Relaxed structures from a DFT study of the intrinsic stacking fault on (111) in a random fcc Al0.917Ag0.083 alloy

They can include metastable forms and reference structures, such as a clean host or a free molecule. Learned potentials proposed many of the starting structures, and made any amorphous part.

The alloy (Ag6Al66), relaxed in r2SCAN:
72
Lattice="8.5028 -4.9091 0 0 9.8182 0 -1.4171 0.8182 13.9502" pbc="T T T"
Al 2.826 6.542 1.14
Ag 4.241 -0.807 1.173
Al 7.104 -0.822 1.16
Al -0.012 1.633 1.16
Al 2.82 1.647 1.158
Al 5.674 1.638 1.171
Al 1.417 4.09 1.165
Al 4.25 4.075 1.162
Al 7.078 4.082 1.16
Al 5.667 6.529 1.152
Al 0.011 6.552 1.162
Al 1.392 9.004 1.162
Al 7.091 -2.461 3.485
Al 2.82 -0.008 3.482
Al 5.66 -0.003 3.492
Al 1.404 2.434 3.476
Al 7.07 2.443 3.493
Al 4.249 2.453 3.49
Al -0.021 4.906 3.481
Al 2.821 4.904 3.473
Al 5.672 4.896 3.472
Ag 4.233 7.326 3.546
Al 1.391 7.358 3.485
Al -0.005 9.813 3.483
Al 2.822 -1.624 5.816
Al 5.668 -1.639 5.815
Al 1.41 0.812 5.803
Al 4.244 0.812 5.78
Al 7.079 0.816 5.801
Al -0.022 3.277 5.804
Ag 2.816 3.282 5.811
Al 5.67 3.282 5.788
Al 1.394 5.742 5.801
Al 4.253 5.715 5.831
Al 7.081 5.717 5.796
Al 0.001 8.188 5.796
Al 5.67 -3.269 8.126
Al 4.239 -0.807 8.123
Al 7.099 -0.823 8.124
Al -0.015 1.626 8.104
Al 2.838 1.622 8.12
Ag 5.675 1.63 8.119
Al 1.418 4.109 8.112
Al 4.263 4.11 8.134
Al 7.081 4.103 8.125
Al 0.01 6.54 8.128
Al 2.83 6.558 8.13
Al 1.407 8.997 8.119
Al 4.262 -2.452 10.433
Al 7.091 -2.445 10.449
Al 2.832 -0.016 10.444
Al 5.676 -0.006 10.437
Ag 1.433 2.464 10.376
Al 4.265 2.476 10.424
Al 7.104 2.466 10.45
Al 2.853 4.917 10.438
Al 1.42 7.365 10.442
Al 0.001 9.809 10.437
Al -0.002 4.916 10.453
Al 5.681 4.917 10.458
Ag 4.285 0.832 12.718
Al 7.101 -4.096 12.777
Al 5.697 -1.658 12.764
Al 2.846 -1.641 12.761
Al 1.414 0.818 12.766
Al 7.111 0.819 12.766
Al 0.019 3.265 12.776
Al 2.842 3.303 12.778
Al 5.684 3.284 12.769
Al 1.427 5.739 12.771
Al 4.259 5.735 12.763
Al -0.004 8.185 12.765

The alloy (Ag6Al66), relaxed in r2SCAN:
72
Lattice="8.5028 -4.9091 0 0 9.8182 0 0 -1.6364 13.9641" pbc="T T T"
Al 7.109 -4.11 1.116
Al 2.824 -1.65 1.139
Ag 5.679 -1.68 1.113
Al 1.433 0.804 1.125
Al 4.258 0.817 1.143
Al 7.093 0.82 1.138
Al 0.021 3.263 1.145
Al 2.839 3.258 1.117
Al 5.675 3.278 1.129
Al 1.414 5.711 1.133
Al 4.243 5.712 1.118
Al 0.011 8.166 1.129
Al 4.23 -2.45 3.482
Al 7.095 -2.448 3.502
Al 0.009 0.006 3.474
Al 2.825 -0.003 3.474
Al 5.666 -0.01 3.474
Al 8.495 0.003 3.488
Al 4.244 2.437 3.47
Al 7.087 2.436 3.469
Al 1.417 2.459 3.464
Al 2.811 4.912 3.472
Ag 5.653 4.895 3.513
Al 1.403 7.368 3.473
Al 7.083 -4.089 5.819
Al 2.821 -1.632 5.809
Al 5.658 -1.633 5.783
Al 1.393 0.83 5.802
Al 7.081 0.832 5.798
Al 0.003 3.275 5.804
Al 2.812 3.294 5.799
Al 5.662 3.268 5.823
Al 8.492 3.272 5.793
Al 1.412 5.743 5.795
Al 4.237 5.748 5.819
Ag 4.228 0.843 5.875
Al 5.653 -3.262 8.126
Al 1.396 -0.821 8.111
Al 4.245 -0.831 8.131
Al 0.009 1.638 8.121
Al 2.822 1.661 8.138
Al 5.683 1.658 8.149
Al 8.498 1.653 8.123
Al 1.425 4.093 8.124
Al 4.247 4.1 8.125
Al 7.085 4.095 8.121
Al 2.819 6.547 8.121
Ag 7.089 -0.826 8.15
Al 8.5 -4.901 10.441
Al 4.24 -2.471 10.443
Al 7.094 -2.465 10.447
Ag 2.84 0.008 10.418
Al 5.676 0.015 10.426
Al 4.264 2.454 10.45
Al 2.827 4.912 10.443
Al 5.673 4.908 10.443
Al 1.421 7.354 10.45
Al 1.41 2.466 10.463
Al 7.095 2.462 10.461
Al 0.018 4.919 10.46
Ag 5.693 -1.618 12.715
Al 4.259 5.728 12.748
Al 7.105 -4.103 12.754
Al 2.833 -1.646 12.775
Al 1.411 0.817 12.773
Al 4.259 0.822 12.773
Al 7.098 0.817 12.758
Al 0.025 3.271 12.768
Al 2.841 3.281 12.769
Al 5.674 3.258 12.774
Al 1.439 5.726 12.779
Al 0.01 8.178 12.769

The alloy (Ag6Al66), relaxed in r2SCAN:
72
Lattice="8.5028 -4.9091 0 0 9.8182 0 1.4171 0.8182 13.9442" pbc="T T T"
Ag 5.672 -1.636 1.121
Al 8.521 -1.635 1.145
Al 1.428 0.815 1.137
Al 4.257 0.815 1.122
Al 7.095 0.82 1.129
Al 2.844 3.268 1.127
Al 5.676 3.271 1.145
Al 8.508 3.267 1.13
Al 1.424 5.721 1.137
Al 4.259 5.724 1.128
Al 7.098 5.727 1.122
Al 2.832 8.178 1.142
Al 5.67 1.651 3.446
Al 4.235 4.077 3.449
Al 7.103 4.08 3.442
Al 8.526 -3.28 3.475
Al 4.251 -0.807 3.469
Al 7.089 -0.81 3.461
Al 2.843 1.63 3.453
Al 8.502 1.627 3.463
Al 1.411 4.082 3.459
Al 2.819 6.535 3.461
Ag 5.678 6.513 3.486
Al 1.43 8.992 3.455
Al 5.663 -1.63 5.811
Al 8.505 -1.644 5.802
Al 1.417 0.821 5.793
Al 4.241 0.811 5.804
Al 7.072 0.794 5.781
Al 2.815 3.274 5.799
Ag 5.641 3.27 5.849
Al 8.506 3.281 5.774
Al 1.411 5.733 5.786
Al 4.222 5.741 5.823
Al 7.092 5.731 5.826
Al 2.822 8.194 5.804
Al 8.503 -3.27 8.131
Al 4.24 -0.819 8.121
Al 7.066 -0.819 8.138
Al 2.821 1.63 8.117
Al 1.423 4.087 8.11
Al 4.244 4.098 8.143
Al 7.091 4.106 8.138
Al 2.828 6.542 8.137
Al 5.657 6.553 8.123
Al 1.411 9.015 8.122
Al 5.655 1.62 8.151
Ag 8.484 1.632 8.161
Al 7.088 -2.463 10.442
Al 2.839 -0.006 10.439
Al 5.657 -0.018 10.447
Al 8.508 -0.013 10.447
Al 1.407 2.462 10.434
Al 7.085 2.474 10.434
Al 5.679 4.906 10.44
Al 4.249 7.367 10.438
Ag 4.243 2.469 10.457
Al 2.823 4.922 10.457
Al 8.511 4.911 10.454
Al 1.429 7.38 10.457
Ag 7.107 0.843 12.694
Al 5.671 -1.63 12.757
Al 8.519 -1.647 12.759
Al 1.419 0.819 12.761
Al 4.242 0.813 12.777
Al 2.827 3.276 12.779
Al 5.676 3.287 12.78
Al 8.508 3.275 12.762
Al 1.437 5.728 12.759
Al 4.258 5.747 12.763
Al 7.087 5.715 12.762
Al 2.851 8.189 12.771

The alloy (Ag6Al66), relaxed in r2SCAN:
72
Lattice="8.5028 -4.9091 0 0 9.8182 0 -1.4171 0.8182 13.9573" pbc="T T T"
Al 7.092 -4.092 1.127
Ag 5.673 -1.639 1.116
Al 1.42 0.81 1.13
Al 4.258 0.809 1.141
Al 7.094 0.813 1.132
Al 0.019 3.269 1.145
Al 2.847 3.268 1.135
Al 5.674 3.272 1.144
Al 1.424 5.721 1.143
Al 4.249 5.735 1.113
Al -0.004 8.176 1.137
Al 2.822 8.175 1.151
Al 7.089 -0.818 3.448
Al 2.842 1.621 3.436
Al 5.686 1.629 3.444
Al 4.256 4.094 3.435
Al 4.251 -0.829 3.453
Al 0.027 1.628 3.465
Al 1.418 4.086 3.456
Al 7.104 4.083 3.452
Al 0 6.536 3.456
Al 2.83 6.54 3.464
Ag 5.67 6.517 3.472
Al 1.427 8.993 3.455
Ag 4.253 2.468 5.734
Al 4.24 -2.438 5.795
Al 7.09 -2.445 5.787
Al 2.827 -0.012 5.774
Al 5.67 0.005 5.774
Al 1.407 2.453 5.786
Al 7.095 2.457 5.777
Al 0.005 4.911 5.772
Al 2.824 4.92 5.784
Al 5.68 4.921 5.802
Al 1.413 7.364 5.784
Al 0 9.806 5.784
Al 1.419 -0.818 8.109
Al 4.238 -0.83 8.139
Al 7.083 -0.82 8.111
Al -0.003 1.633 8.113
Al 2.82 1.639 8.123
Al 1.408 4.107 8.109
Al 4.248 4.106 8.126
Al 7.098 4.103 8.142
Al 0 6.547 8.122
Al 2.825 6.545 8.129
Al 5.664 6.547 8.115
Ag 5.659 1.625 8.174
Al 7.063 -2.448 10.436
Al 2.818 -0.012 10.441
Al 4.242 2.47 10.438
Al -0.013 4.924 10.445
Al 1.412 7.372 10.442
Al 5.675 -0.014 10.463
Ag 1.392 2.472 10.488
Al 7.1 2.464 10.465
Al 2.832 4.906 10.453
Al 5.661 4.912 10.455
Al 4.25 7.356 10.455
Al 0 9.81 10.456
Ag 4.259 0.844 12.725
Al 2.832 -1.632 12.759
Al 5.677 -1.646 12.774
Al 1.403 0.814 12.787
Al 7.104 0.823 12.764
Al -0.021 3.286 12.784
Al 2.834 3.283 12.799
Al 5.671 3.273 12.763
Al 1.42 5.743 12.762
Al 4.251 5.711 12.767
Al 7.075 5.729 12.77
Al 0.017 8.19 12.778

The alloy (Ag6Al66), relaxed in r2SCAN:
72
Lattice="8.5028 -4.9091 0 0 9.8182 0 0 -1.6364 13.9572" pbc="T T T"
Al 7.085 -4.08 1.131
Al 2.82 -1.641 1.143
Al 1.416 0.82 1.129
Al 4.247 0.81 1.149
Al 7.09 0.81 1.139
Al 0.013 3.275 1.141
Al 2.845 3.263 1.134
Al 5.673 3.266 1.144
Al 8.495 3.265 1.136
Al 1.423 5.723 1.133
Al 4.251 5.732 1.119
Ag 5.665 -1.64 1.155
Al 2.837 1.618 3.445
Al 5.681 1.636 3.441
Al 4.248 4.095 3.435
Al 7.1 4.093 3.446
Ag 5.659 -3.313 3.496
Al 1.426 -0.82 3.458
Al 4.246 -0.832 3.456
Al 7.084 -0.819 3.466
Al 0.017 1.637 3.466
Al 8.491 1.621 3.463
Al 1.408 4.084 3.452
Al 2.82 6.532 3.463
Al 5.666 -0.002 5.747
Ag 4.261 2.479 5.733
Al 4.246 -2.447 5.777
Al 7.096 -2.447 5.78
Al 0.012 0.003 5.777
Al 2.843 -0.003 5.785
Al 8.501 -0.003 5.766
Al 1.408 2.465 5.774
Al 7.098 2.473 5.759
Al 2.816 4.916 5.788
Al 5.681 4.905 5.796
Al 1.425 7.367 5.767
Al 7.083 -4.081 8.096
Al 2.823 -1.639 8.091
Al 5.663 -1.639 8.095
Al 1.405 0.828 8.095
Al 4.234 0.819 8.103
Ag 7.095 0.823 8.069
Al 0.015 3.267 8.107
Al 2.84 3.272 8.116
Al 5.67 3.285 8.139
Al 1.436 5.734 8.108
Al 4.257 5.734 8.101
Al 0.001 8.19 8.099
Al 8.486 -4.907 10.439
Al 4.25 -2.47 10.422
Al 7.084 -2.45 10.436
Al 5.682 0.008 10.433
Al 4.251 2.458 10.449
Al 2.832 4.905 10.45
Ag 2.828 -0.005 10.485
Al 1.402 2.464 10.451
Al 7.099 2.458 10.469
Al 0.014 4.909 10.457
Al 5.665 4.906 10.459
Al 1.415 7.354 10.451
Al 7.094 -4.087 12.77
Al 2.815 -1.649 12.787
Ag 5.659 -1.615 12.763
Al 1.405 0.822 12.789
Al 4.25 0.828 12.801
Al 7.085 0.817 12.767
Al 0.01 3.265 12.772
Al 2.835 3.277 12.772
Al 5.664 3.266 12.783
Al 8.493 3.277 12.78
Al 1.421 5.728 12.777
Al 4.242 5.734 12.77

The alloy (Ag6Al66), relaxed in r2SCAN:
72
Lattice="8.5028 -4.9091 0 0 9.8182 0 1.4171 0.8182 13.9604" pbc="T T T"
Al 8.516 -1.641 1.141
Al 1.41 0.814 1.124
Al 7.085 0.81 1.138
Al 2.837 3.264 1.145
Al 5.663 3.27 1.137
Al 8.491 3.264 1.141
Al 1.413 5.721 1.133
Al 4.241 5.726 1.127
Al 7.079 5.727 1.14
Al 2.812 8.175 1.144
Ag 5.666 -1.636 1.164
Al 4.244 0.811 1.161
Al 5.675 1.637 3.446
Al 1.401 4.09 3.448
Al 4.241 4.09 3.439
Al 7.09 4.089 3.446
Al 8.516 -3.272 3.461
Al 4.241 -0.835 3.461
Al 7.084 -0.818 3.467
Al 2.824 1.62 3.454
Al 8.488 1.627 3.463
Al 2.818 6.535 3.462
Ag 5.659 6.503 3.53
Al 1.42 9.003 3.458
Al 5.669 -0.001 5.747
Al 7.098 -2.455 5.792
Al 2.835 -0.004 5.787
Al 8.509 -0.008 5.772
Al 1.4 2.455 5.787
Ag 4.237 2.475 5.753
Al 7.092 2.468 5.759
Al 2.818 4.922 5.78
Al 5.673 4.9 5.813
Al 8.504 4.903 5.779
Al 1.423 7.37 5.776
Al 4.244 7.374 5.798
Al 5.668 -1.63 8.092
Al 8.514 -1.641 8.105
Al 1.409 0.815 8.091
Al 4.254 0.81 8.082
Ag 7.095 0.803 8.074
Al 2.836 3.29 8.093
Al 5.68 3.286 8.113
Al 8.508 3.288 8.096
Al 1.441 5.728 8.099
Al 4.255 5.735 8.107
Al 7.093 5.725 8.103
Al 2.835 8.188 8.112
Al 8.505 -3.27 10.431
Al 4.253 -0.832 10.435
Al 7.091 -0.836 10.443
Ag 2.874 1.644 10.373
Al 5.682 1.644 10.415
Al 8.522 1.65 10.42
Al 1.428 4.104 10.433
Al 4.271 4.106 10.431
Al 7.089 4.098 10.433
Al 2.838 6.548 10.433
Al 5.678 6.549 10.423
Al 1.412 8.99 10.433
Al 5.657 -1.645 12.771
Al 8.502 -1.643 12.779
Al 1.407 0.823 12.778
Al 4.228 0.822 12.78
Ag 7.07 0.845 12.753
Al 2.821 3.28 12.776
Al 5.655 3.286 12.782
Al 8.518 3.286 12.773
Al 1.436 5.732 12.764
Al 4.254 5.73 12.768
Al 7.082 5.716 12.764
Al 2.839 8.184 12.773

The alloy (Ag6Al66), relaxed in r2SCAN:
72
Lattice="8.5029 -4.9091 0 0 9.8182 0 -1.4171 0.8182 13.9642" pbc="T T T"
Al -0.002 1.63 1.142
Al 2.851 1.638 1.146
Al 7.08 4.086 1.147
Al -0.003 6.522 1.14
Al 4.269 -0.819 1.167
Al 7.096 -0.83 1.168
Al 5.684 1.631 1.152
Al 1.421 4.07 1.16
Al 4.26 4.074 1.156
Al 2.839 6.515 1.169
Al 5.66 6.543 1.156
Ag 1.45 8.969 1.172
Al 7.079 -2.46 3.476
Al 2.83 -0.006 3.501
Al 5.658 -0.002 3.48
Al 4.242 2.435 3.47
Al 7.075 2.433 3.481
Al 1.426 2.451 3.474
Al 0.004 4.914 3.476
Al 2.833 4.899 3.48
Al 5.664 4.898 3.491
Al 1.418 7.341 3.495
Al 4.261 7.351 3.475
Ag -0.028 9.806 3.534
Al 5.663 -1.647 5.799
Al 1.437 0.82 5.806
Al 4.252 0.826 5.806
Al 7.079 0.83 5.786
Ag -0.009 3.272 5.831
Al 2.841 3.264 5.799
Al 5.651 3.262 5.789
Al 1.412 5.733 5.808
Al 4.24 5.722 5.788
Al 7.069 5.729 5.823
Al 0.005 8.169 5.802
Al 2.833 8.177 5.806
Al 1.415 -0.799 8.123
Al 4.246 -0.81 8.124
Al 7.071 -0.795 8.111
Al 0.014 1.635 8.118
Al 5.663 1.631 8.125
Al 2.84 1.65 8.128
Al 1.43 4.108 8.138
Al 4.239 4.103 8.126
Ag 7.091 4.084 8.099
Al -0.006 6.539 8.128
Al 2.831 6.548 8.128
Al 5.643 6.543 8.1
Al 4.259 -2.452 10.426
Ag 7.076 -2.422 10.374
Al 2.824 0.023 10.43
Al 5.661 0.03 10.45
Al 1.42 2.468 10.44
Al 7.083 2.453 10.445
Al 0.002 4.936 10.447
Al 1.416 7.367 10.43
Al 0.002 0.011 10.466
Al 4.24 2.466 10.454
Al 2.841 4.918 10.456
Al 5.659 4.919 10.451
Ag 2.854 -1.63 12.736
Al -0.01 8.177 12.747
Al 7.096 -4.094 12.775
Al 5.688 -1.639 12.779
Al 1.425 0.839 12.767
Al 4.261 0.839 12.777
Al 7.082 0.82 12.786
Al 0.007 3.28 12.775
Al 2.837 3.288 12.776
Al 5.67 3.281 12.762
Al 1.408 5.723 12.775
Al 4.267 5.717 12.78

The alloy (Ag6Al66), relaxed in r2SCAN:
72
Lattice="8.5029 -4.9091 0 0 9.8182 0 0 -1.6364 13.9504" pbc="T T T"
Al 7.1 -4.098 1.135
Ag 2.829 -1.622 1.123
Al 1.414 0.836 1.138
Al 4.261 0.842 1.135
Al 7.074 0.812 1.134
Al 0.001 3.272 1.131
Al 2.843 3.282 1.137
Al 5.68 3.275 1.137
Al 8.499 3.269 1.126
Al 1.411 5.71 1.137
Al 4.266 5.72 1.145
Al 5.676 -1.631 1.157
Al 8.473 -4.9 3.469
Al 4.249 -2.467 3.485
Al 7.071 -2.457 3.476
Al 2.836 0.003 3.481
Al 5.668 0.005 3.482
Al 8.489 -0.021 3.481
Al 1.414 2.434 3.471
Al 4.249 2.439 3.469
Al 7.068 2.447 3.478
Al 2.838 4.874 3.483
Al 5.658 4.906 3.484
Ag 1.388 7.341 3.529
Al 7.069 -4.103 5.808
Al 2.849 -1.642 5.803
Al 5.666 -1.638 5.805
Al 8.498 -1.631 5.794
Al 4.259 0.813 5.81
Al 7.067 0.808 5.797
Al 2.823 3.273 5.798
Al 5.656 3.265 5.789
Al 8.477 3.272 5.823
Al 1.418 5.718 5.809
Al 4.243 5.719 5.814
Ag 1.401 0.809 5.87
Al 5.659 -3.263 8.117
Al 8.486 -3.265 8.135
Al 1.428 -0.828 8.127
Al 4.259 -0.811 8.128
Al 7.085 -0.83 8.118
Al 2.851 1.644 8.143
Al 5.661 1.647 8.122
Al 1.415 4.077 8.123
Al 4.247 4.091 8.121
Al 7.064 4.09 8.113
Ag 0.002 6.536 8.128
Al 2.831 6.561 8.124
Al 4.247 -2.438 10.431
Al 7.085 -2.428 10.446
Ag 0.001 0.02 10.436
Al 2.843 0.003 10.444
Al 1.425 2.476 10.442
Al 0.005 4.914 10.446
Al 2.837 4.909 10.432
Al 5.679 4.902 10.416
Al 5.663 0.002 10.45
Al 4.263 2.453 10.451
Al 7.077 2.458 10.459
Al 1.426 7.367 10.467
Ag 4.293 5.724 12.701
Al 7.097 -4.082 12.774
Al 2.848 -1.628 12.765
Al 5.686 -1.617 12.762
Al 1.441 0.819 12.771
Al 4.258 0.82 12.764
Al 7.103 0.826 12.753
Al 0.013 3.289 12.766
Al 2.837 3.265 12.762
Al 5.678 3.264 12.775
Al 1.425 5.733 12.755
Al 0.002 8.183 12.757

The alloy (Ag6Al66), relaxed in r2SCAN:
72
Lattice="8.5029 -4.9091 0 0 9.8182 0 1.4171 0.8182 13.9606" pbc="T T T"
Al 5.675 -1.628 1.141
Al 8.509 -1.643 1.123
Al 1.427 0.821 1.107
Al 4.269 0.834 1.124
Al 7.093 0.819 1.135
Al 2.841 3.277 1.144
Al 5.682 3.279 1.127
Al 8.51 3.269 1.13
Al 1.415 5.713 1.127
Al 4.255 5.733 1.128
Al 7.09 5.731 1.131
Ag 2.835 8.184 1.104
Al 8.498 -3.254 3.447
Al 2.843 1.658 3.448
Al 2.84 6.543 3.449
Al 4.265 -0.812 3.458
Al 7.082 -0.819 3.461
Al 5.664 1.633 3.456
Al 8.489 1.623 3.464
Al 1.417 4.106 3.452
Al 4.253 4.102 3.451
Al 7.066 4.084 3.456
Al 5.68 6.543 3.464
Ag 1.402 9.027 3.476
Al 5.661 -1.643 5.805
Al 8.48 -1.646 5.798
Al 1.404 0.81 5.813
Al 4.263 0.81 5.793
Al 7.081 0.816 5.795
Al 5.68 3.273 5.796
Al 8.482 3.263 5.808
Al 1.4 5.724 5.796
Al 4.247 5.727 5.797
Al 7.077 5.728 5.795
Al 2.847 8.168 5.785
Ag 2.808 3.242 5.856
Al 8.486 -3.276 8.116
Al 4.246 -0.814 8.136
Al 7.077 -0.817 8.122
Al 2.84 1.63 8.147
Al 5.662 1.639 8.117
Al 8.49 1.616 8.13
Al 1.401 4.098 8.136
Al 4.258 4.097 8.138
Al 7.07 4.094 8.132
Al 2.833 6.533 8.124
Al 5.667 6.538 8.125
Ag 1.425 8.984 8.154
Al 7.092 -2.463 10.416
Al 5.663 0.011 10.431
Al 8.5 0.021 10.449
Al 4.254 2.452 10.442
Al 2.842 4.924 10.442
Al 5.673 4.905 10.45
Al 4.246 7.352 10.436
Al 2.835 -0.001 10.482
Ag 1.407 2.477 10.476
Al 7.077 2.452 10.453
Al 8.488 4.911 10.47
Al 1.421 7.354 10.456
Ag 5.71 -1.649 12.699
Al 8.509 -1.628 12.789
Al 1.414 0.813 12.783
Al 4.272 0.819 12.767
Al 7.103 0.827 12.767
Al 2.853 3.274 12.774
Al 5.665 3.271 12.77
Al 8.518 3.281 12.765
Al 1.427 5.741 12.781
Al 4.244 5.716 12.767
Al 7.085 5.722 12.782
Al 2.835 8.184 12.762

The alloy (Ag6Al66), relaxed in r2SCAN:
72
Lattice="8.5029 -4.9091 0 0 9.8182 0 -1.4171 0.8182 13.9573" pbc="T T T"
Ag 2.84 -1.635 1.115
Al 1.426 0.818 1.122
Al 4.263 0.828 1.128
Al 7.087 0.811 1.138
Al 0.003 3.259 1.136
Al 2.833 3.275 1.142
Al 5.679 3.276 1.135
Al 1.409 5.717 1.13
Al 4.242 5.733 1.14
Al 7.09 5.72 1.126
Al 0.005 8.175 1.131
Al 5.665 -1.634 1.152
Al 5.677 -3.273 3.445
Al -0.008 1.642 3.427
Al 2.855 1.647 3.44
Al 1.42 4.103 3.439
Al 4.253 4.102 3.448
Ag 1.404 -0.8 3.465
Al 4.25 -0.806 3.458
Al 7.081 -0.817 3.456
Al 5.666 1.633 3.451
Al 7.088 4.091 3.461
Al 0.002 6.533 3.456
Al 2.827 6.54 3.458
Ag 1.425 2.457 5.743
Al 4.255 -2.453 5.769
Al 7.083 -2.452 5.779
Al 2.848 -0.007 5.806
Al 5.673 0 5.778
Al 7.079 2.442 5.77
Al 4.261 2.451 5.777
Al 0 4.927 5.777
Al 2.841 4.925 5.789
Al 5.659 4.899 5.759
Al 1.414 7.368 5.792
Al -0.014 9.811 5.795
Al 1.422 -0.815 8.133
Al 4.242 -0.82 8.127
Al 7.084 -0.823 8.112
Al 2.842 1.645 8.137
Al 5.654 1.623 8.12
Al 0.008 1.652 8.125
Al 1.415 4.106 8.133
Al 4.244 4.094 8.129
Al -0.003 6.53 8.121
Al 2.827 6.553 8.132
Al 5.657 6.55 8.089
Ag 7.077 4.086 8.158
Al 5.672 0.019 10.44
Al 1.416 2.445 10.443
Al 1.405 7.359 10.448
Al 4.248 7.351 10.432
Ag 7.06 -2.451 10.495
Al 0.003 0.001 10.481
Al 2.83 0.008 10.451
Al 4.244 2.449 10.461
Al 7.089 2.454 10.462
Al -0.005 4.922 10.453
Al 2.826 4.901 10.451
Al 5.647 4.907 10.469
Ag 2.874 -1.648 12.732
Al 5.667 -1.631 12.793
Al 1.431 0.816 12.772
Al 4.27 0.823 12.765
Al 7.096 0.823 12.776
Al 0.014 3.261 12.783
Al 2.831 3.264 12.77
Al 5.688 3.275 12.765
Al 1.408 5.713 12.762
Al 4.242 5.717 12.782
Al 7.079 5.716 12.787
Al 0.001 8.183 12.762

The alloy (Ag6Al66), relaxed in r2SCAN:
72
Lattice="8.5029 -4.9091 0 0 9.8182 0 0 -1.6364 13.9575" pbc="T T T"
Al 7.083 -4.096 1.126
Al 8.501 -1.65 1.136
Al 1.422 0.808 1.13
Al 4.263 0.826 1.12
Al 7.088 0.809 1.128
Al 2.84 3.266 1.141
Al 5.676 3.273 1.134
Al 1.411 5.709 1.125
Al 4.249 5.721 1.143
Al 0.001 8.172 1.139
Ag 2.835 -1.641 1.154
Al 5.663 -1.631 1.157
Al 8.494 -3.268 3.429
Al 2.845 1.646 3.441
Al 5.653 1.626 3.45
Al 1.416 4.115 3.443
Al 5.683 -3.28 3.461
Ag 1.391 -0.812 3.503
Al 4.249 -0.814 3.469
Al 7.07 -0.813 3.466
Al 8.489 1.623 3.464
Al 4.255 4.101 3.458
Al 7.084 4.089 3.465
Al 2.839 6.533 3.454
Ag 1.415 2.485 5.74
Al 8.494 -4.893 5.79
Al 4.259 -2.457 5.773
Al 7.09 -2.454 5.775
Al 2.853 0.008 5.787
Al 5.664 0.009 5.786
Al 8.497 0.019 5.783
Al 4.259 2.45 5.772
Al 7.071 2.447 5.763
Al 2.84 4.932 5.791
Al 5.67 4.917 5.772
Al 1.426 7.351 5.765
Al 7.075 -4.08 8.102
Al 2.851 -1.631 8.089
Al 5.674 -1.628 8.099
Al 8.494 -1.62 8.119
Al 1.422 0.832 8.105
Al 4.25 0.817 8.119
Al 7.084 0.819 8.106
Al 2.839 3.273 8.115
Al 5.652 3.268 8.086
Al 1.42 5.729 8.117
Al 4.252 5.732 8.113
Ag 0.015 8.185 8.054
Al 4.243 -2.437 10.433
Al 7.081 -2.44 10.444
Al 5.67 0.004 10.444
Al 4.262 2.449 10.444
Al 1.423 2.463 10.442
Al 2.824 4.91 10.441
Al 5.653 4.905 10.426
Ag 8.491 -4.904 10.494
Al 2.848 0 10.454
Al 8.499 -0.003 10.456
Al 7.079 2.448 10.451
Al 1.412 7.365 10.454
Al 7.081 -4.093 12.793
Al 2.844 -1.641 12.775
Al 5.675 -1.636 12.764
Al 1.427 0.804 12.792
Al 4.252 0.807 12.773
Al 7.094 0.814 12.772
Al 2.828 3.246 12.763
Al 0.004 3.27 12.772
Al 5.667 3.253 12.776
Al 8.5 3.254 12.784
Al 1.416 5.724 12.78
Ag 4.275 5.712 12.756

The alloy (Ag6Al66), relaxed in r2SCAN:
72
Lattice="8.5029 -4.9091 0 0 9.8182 0 1.4171 0.8182 13.9443" pbc="T T T"
Al 4.256 0.818 1.139
Al 7.088 0.809 1.145
Al 2.832 3.262 1.144
Al 1.407 5.713 1.137
Al 7.084 5.72 1.136
Al 5.668 -1.644 1.154
Al 8.502 -1.647 1.154
Al 1.417 0.811 1.16
Al 5.671 3.265 1.151
Al 8.496 3.265 1.152
Al 4.246 5.717 1.159
Ag 2.832 8.179 1.16
Al 8.487 -3.272 3.446
Al 2.843 1.642 3.449
Al 1.418 4.099 3.447
Al 4.245 -0.818 3.469
Al 7.066 -0.814 3.462
Al 5.654 1.625 3.455
Al 8.492 1.619 3.466
Al 4.25 4.09 3.464
Al 7.081 4.088 3.463
Al 2.835 6.526 3.466
Al 5.678 6.539 3.464
Ag 1.385 8.994 3.531
Al 7.083 -2.465 5.786
Al 2.856 0.001 5.779
Al 5.667 0.004 5.788
Al 8.497 0.016 5.769
Al 4.254 2.448 5.787
Ag 1.409 2.469 5.769
Al 7.066 2.453 5.768
Al 2.833 4.921 5.792
Al 5.663 4.903 5.772
Al 8.487 4.919 5.792
Al 1.426 7.353 5.779
Al 4.257 7.357 5.784
Al 5.668 -1.623 8.103
Al 8.501 -1.626 8.083
Al 1.438 0.822 8.075
Al 4.258 0.828 8.105
Al 7.092 0.822 8.088
Al 2.846 3.281 8.109
Al 5.658 3.286 8.104
Ag 8.516 3.287 8.065
Al 1.418 5.72 8.115
Al 4.249 5.729 8.095
Al 7.07 5.731 8.088
Al 2.844 8.199 8.087
Ag 8.519 -3.25 10.376
Al 4.249 -0.81 10.415
Al 7.089 -0.786 10.402
Al 2.845 1.642 10.421
Al 8.501 1.645 10.44
Al 5.665 1.653 10.422
Al 1.426 4.108 10.427
Al 4.249 4.093 10.433
Al 2.84 6.54 10.424
Al 5.663 6.542 10.4
Al 1.445 9 10.445
Al 7.077 4.092 10.452
Ag 5.692 -1.661 12.74
Al 8.523 -1.629 12.777
Al 1.404 0.825 12.78
Al 4.242 0.824 12.757
Al 7.102 0.826 12.764
Al 2.835 3.262 12.773
Al 5.669 3.258 12.771
Al 8.511 3.269 12.762
Al 1.428 5.728 12.767
Al 4.246 5.704 12.751
Al 7.087 5.707 12.784
Al 2.826 8.183 12.765
